Relaxed surfaces of ZnSbNi (F-43m)

Miller indices refer to the conventional cell with roughly a = 5.8 Å. A slab's termination, or an adsorbate's site, needn't be the most stable one. Unless it was free, the lattice is the bulk crystal's, which may come from another functional.

A (110) slab (4 Ni, 4 Sb and 4 Zn atoms), relaxed in RPBE:
12
Lattice="4.2538 0 0 0 6.0158 0 0 0 20.6607" pbc="T T F"
Sb 0 2.991 6.987
Zn 0 0.136 7.35
Ni 2.127 1.566 7.315
Ni 0 4.415 9.23
Zn 2.127 2.997 9.29
Sb 2.127 5.944 9.28
Ni 2.127 1.407 11.431
Sb 0 2.936 11.381
Zn 0 6.004 11.371
Zn 2.127 3.144 13.311
Ni 0 4.574 13.346
Sb 2.127 5.999 13.674

A (110) slab with C added as an adsorbate (1 C, 8 Ni, 8 Sb and 8 Zn atoms), relaxed in RPBE with the first 12 atoms held:
25
Lattice="4.2538 6.0158 0 -4.2538 6.0158 0 0 0 20.6607" pbc="T T F"
Sb 0 2.991 5.737
Sb 0 9.007 5.737
Zn 0 0.136 6.1
Zn 0 6.151 6.1
Ni -2.127 7.582 6.065
Ni 2.127 7.582 6.065
Ni 0 4.415 7.98
Sb -2.127 5.944 8.03
Sb 2.127 5.944 8.03
Zn -2.127 9.012 8.04
Zn 2.127 9.012 8.04
Ni 0 10.43 7.98
Sb -0.091 2.956 10.139
Zn -4.217 6.027 10.118
Zn -0.037 6.028 10.117
Sb 0.092 8.972 10.14
Ni 2.127 7.328 10.171
Ni -2.127 7.537 10.182
Zn 2.127 3.406 11.799
Ni -0.316 4.646 12.167
Ni 0.321 10.661 12.167
Zn 2.125 8.534 12.325
C -2.124 4.451 12.53
Sb 2.13 5.908 12.558
Sb -2.126 6.586 12.68

A (110) slab with C added as an adsorbate (1 C, 8 Ni, 8 Sb and 8 Zn atoms), relaxed in RPBE with the first 12 atoms held:
25
Lattice="4.2538 6.0158 0 -4.2538 6.0158 0 0 0 20.6607" pbc="T T F"
Sb 0 2.991 5.737
Sb 0 9.007 5.737
Zn 0 0.136 6.1
Zn 0 6.151 6.1
Ni -2.127 7.582 6.065
Ni 2.127 7.582 6.065
Ni 0 4.415 7.98
Sb -2.127 5.944 8.03
Sb 2.127 5.944 8.03
Zn -2.127 9.012 8.04
Zn 2.127 9.012 8.04
Ni 0 10.43 7.98
Sb 0 2.758 9.917
Sb 0 8.932 10.141
Zn 0 11.956 10.084
Ni -2.094 7.403 10.187
Ni 2.094 7.403 10.187
Zn 0 5.903 10.31
C 0 3.358 12.011
Ni 0 10.562 12.087
Zn -2.07 3.215 12.168
Zn 2.07 3.215 12.168
Sb -2.27 6.148 12.484
Sb 2.27 6.148 12.484
Ni 0 4.991 12.682

A (110) slab (8 Ni, 8 Sb and 8 Zn atoms), relaxed in RPBE with the first 12 atoms held:
24
Lattice="4.2538 6.0158 0 -4.2538 6.0158 0 0 0 20.6607" pbc="T T F"
Sb 0 2.991 5.737
Sb 0 9.007 5.737
Zn 0 0.136 6.1
Zn 0 6.151 6.1
Ni -2.127 7.582 6.065
Ni 2.127 7.582 6.065
Ni 0 4.415 7.98
Sb -2.127 5.944 8.03
Sb 2.127 5.944 8.03
Zn -2.127 9.012 8.04
Zn 2.127 9.012 8.04
Ni 0 10.43 7.98
Sb -0.002 2.935 10.126
Zn -0.001 5.997 10.13
Sb 0.002 8.951 10.126
Zn 0.001 12.013 10.13
Ni -2.127 7.42 10.178
Ni 2.127 7.416 10.18
Zn -2.127 3.107 12.096
Zn 2.127 3.115 12.084
Ni -0.002 4.557 12.104
Ni 0.002 10.573 12.104
Sb -2.127 5.999 12.412
Sb 2.127 5.997 12.415

A (110) slab with CH3 added as an adsorbate (1 C, 3 H, 8 Ni, 8 Sb and 8 Zn atoms), relaxed in RPBE with the first 12 atoms held:
28
Lattice="4.2538 6.0158 0 -4.2538 6.0158 0 0 0 20.6607" pbc="T T F"
Sb 0 2.991 5.737
Sb 0 9.007 5.737
Zn 0 0.136 6.1
Zn 0 6.151 6.1
Ni -2.127 7.582 6.065
Ni 2.127 7.582 6.065
Ni 0 4.415 7.98
Sb -2.127 5.944 8.03
Sb 2.127 5.944 8.03
Zn -2.127 9.012 8.04
Zn 2.127 9.012 8.04
Ni 0 10.43 7.98
Sb -0.016 2.926 10.118
Zn 0.032 6.018 10.078
Zn 4.221 6.018 10.078
Sb 0.016 8.941 10.118
Ni -2.127 7.423 10.228
Ni 2.127 7.432 10.188
Zn 2.127 3.275 11.904
Zn -2.127 3.094 12.117
Ni 0.013 4.587 12.063
Ni -0.014 10.602 12.064
Sb -2.127 5.934 12.396
Sb 2.127 6.037 12.445
C -2.129 6.818 14.436
H -3.033 7.424 14.558
H -1.225 7.424 14.56
H -2.129 5.983 15.144

A (110) slab with CH3 added as an adsorbate (1 C, 3 H, 8 Ni, 8 Sb and 8 Zn atoms), relaxed in RPBE with the first 12 atoms held:
28
Lattice="4.2538 6.0158 0 -4.2538 6.0158 0 0 0 20.6607" pbc="T T F"
Sb 0 2.991 5.737
Sb 0 9.007 5.737
Zn 0 0.136 6.1
Zn 0 6.151 6.1
Ni -2.127 7.582 6.065
Ni 2.127 7.582 6.065
Ni 0 4.415 7.98
Sb -2.127 5.944 8.03
Sb 2.127 5.944 8.03
Zn -2.127 9.012 8.04
Zn 2.127 9.012 8.04
Ni 0 10.43 7.98
Sb -0.007 2.949 10.13
Zn -4.249 6.017 10.085
Ni -2.111 7.441 10.124
Sb 0.042 8.931 10.131
Ni 2.118 7.411 10.202
Zn -0.02 5.896 10.279
Ni 0.01 10.59 12.037
Zn -2.079 9.067 12.064
Zn -2.108 3.007 12.227
Sb 2.062 5.899 12.349
Sb -2.162 6.056 12.33
Ni -0.044 4.375 12.354
C -0.877 3.185 14.001
H -0.482 2.18 14.185
H -0.124 3.92 14.365
H -1.761 3.363 14.633
